Relaxed crystal structures

Mn5Ge (Cmmm), relaxed in r2SCAN:
{"group": "Cmmm", "cell": {"a": 3.973, "b": 11.243, "c": 3.963}, "sites": [["Mn", "2a", 0, 0, 0], ["Mn", "4i", 0, 0.3334, 0], ["Mn", "4j", 0, 0.17, 0.5], ["Ge", "2c", 0.5, 0, 0.5]]}

Mn6NiGaN2 (Fm-3m), relaxed in r2SCAN:
{"group": "Fm-3m", "cell": {"a": 7.85}, "sites": [["Mn", "24d", 0, 0.25, 0.25], ["Ni", "4a", 0, 0, 0], ["Ga", "4b", 0.5, 0.5, 0.5], ["N", "8c", 0.25, 0.25, 0.25]]}
